Relaxed structures: Ge/Si0.625Ge0.375 on Ge(110)

Each layer is strained to the substrate's lattice, and an alloy is one quasirandom cell.

A superlattice of the two layers (Ge88Si40), relaxed in r2SCAN:
128
Lattice="7.9903 0 0 0 11.3 0 0 0 31.3865" pbc="T T T"
Ge 0 0.027 0.975
Ge 1.985 4.227 0.956
Ge 6.002 4.238 1.005
Ge 3.997 5.642 1.005
Ge 7.986 5.677 0.979
Ge 1.987 9.888 1.012
Ge 6.005 9.872 0.967
Ge 3.997 11.291 1.001
Ge 0 1.411 2.996
Ge 3.996 1.41 2.998
Ge 1.995 2.832 2.979
Ge 5.995 2.827 3.003
Ge 0.002 7.064 2.998
Ge 3.993 7.062 3
Ge 1.995 8.483 3.011
Ge 5.995 8.481 2.988
Ge 0.001 0.003 4.998
Ge 3.994 0.007 5.003
Ge 1.999 4.239 4.988
Ge 5.992 4.239 5.001
Ge 0 5.652 4.997
Ge 3.996 5.656 5.002
Ge 1.999 9.891 5.008
Ge 5.992 9.891 4.992
Ge 0 1.416 6.998
Ge 3.996 1.418 7.002
Ge 1.998 2.831 6.994
Ge 5.993 2.831 7.002
Ge 0 7.063 6.998
Ge 3.995 7.065 7.002
Ge 1.998 8.478 7.002
Ge 5.993 8.479 6.992
Ge 0.001 0.006 9
Ge 3.995 0.005 9.001
Ge 1.998 4.239 9
Ge 5.993 4.239 9.004
Ge 0 5.655 9.001
Ge 3.996 5.654 9.002
Ge 1.998 9.891 8.998
Ge 5.993 9.892 8.992
Ge 0.001 1.413 11.005
Ge 3.996 1.412 11.004
Ge 1.998 2.828 11.005
Ge 5.993 2.827 11.005
Ge 0 7.068 11.001
Ge 3.996 7.068 11
Ge 1.998 8.482 10.996
Ge 5.993 8.484 10.993
Ge 0 0.009 13.012
Ge 3.996 0.009 13.01
Ge 1.998 4.241 13.006
Ge 5.993 4.237 13.005
Ge 3.997 5.657 13
Ge 7.989 5.657 13.002
Ge 1.998 9.886 12.997
Ge 5.993 9.884 12.998
Ge 0.003 1.42 15.022
Ge 3.993 1.42 15.018
Ge 1.998 2.856 15.029
Ge 5.993 2.854 15.028
Ge 0.002 7.038 15.026
Ge 3.994 7.038 15.022
Ge 1.998 8.474 14.995
Ge 5.993 8.473 15.001
Si 0.005 0.022 16.974
Si 3.991 0.026 16.97
Si 1.999 4.264 16.989
Si 5.992 4.276 16.976
Si 0.003 5.608 16.971
Si 3.992 5.612 16.967
Ge 1.999 9.929 16.969
Ge 5.992 9.954 16.958
Si 4.002 1.462 18.841
Si 7.984 1.463 18.842
Si 5.995 2.817 18.845
Si 0.024 7.053 18.838
Si 3.971 7.052 18.838
Si 1.995 8.407 18.835
Si 1.995 2.809 18.871
Ge 5.995 8.427 18.883
Si 6.001 4.219 20.749
Ge 1.988 9.865 20.742
Ge 7.966 0.017 20.781
Si 1.987 4.198 20.794
Ge 0.002 5.623 20.781
Ge 3.99 5.59 20.756
Si 6.003 9.87 20.811
Ge 4.021 11.283 20.755
Si 0.026 1.438 22.739
Ge 3.967 1.438 22.735
Si 1.97 2.836 22.728
Ge 6.02 2.843 22.725
Si 7.959 7.048 22.739
Ge 4.027 7.05 22.736
Ge 1.969 8.437 22.727
Si 6.02 8.464 22.711
Si 0.004 0.043 24.646
Si 1.989 4.252 24.64
Si 7.988 5.631 24.644
Ge 6.001 9.934 24.627
Si 3.992 0.015 24.665
Si 5.998 4.275 24.67
Si 3.995 5.604 24.662
Ge 1.991 9.926 24.677
Si 4.003 1.459 26.532
Si 7.983 1.465 26.53
Si 1.993 2.813 26.545
Si 5.997 2.82 26.539
Si 3.968 7.046 26.533
Si 0.026 7.051 26.533
Si 1.993 8.408 26.546
Ge 5.997 8.427 26.577
Si 6 4.222 28.442
Ge 1.989 9.87 28.448
Ge 4.02 11.281 28.445
Ge 7.966 0.012 28.463
Si 1.987 4.196 28.475
Ge 0.003 5.619 28.473
Ge 3.989 5.588 28.454
Si 6.002 9.878 28.501
Si 0.023 1.435 30.41
Ge 3.969 1.438 30.415
Si 1.969 2.81 30.389
Ge 6.021 2.819 30.394
Ge 4.028 7.075 30.412
Si 7.958 7.072 30.407
Ge 1.968 8.439 30.428
Si 6.021 8.467 30.397
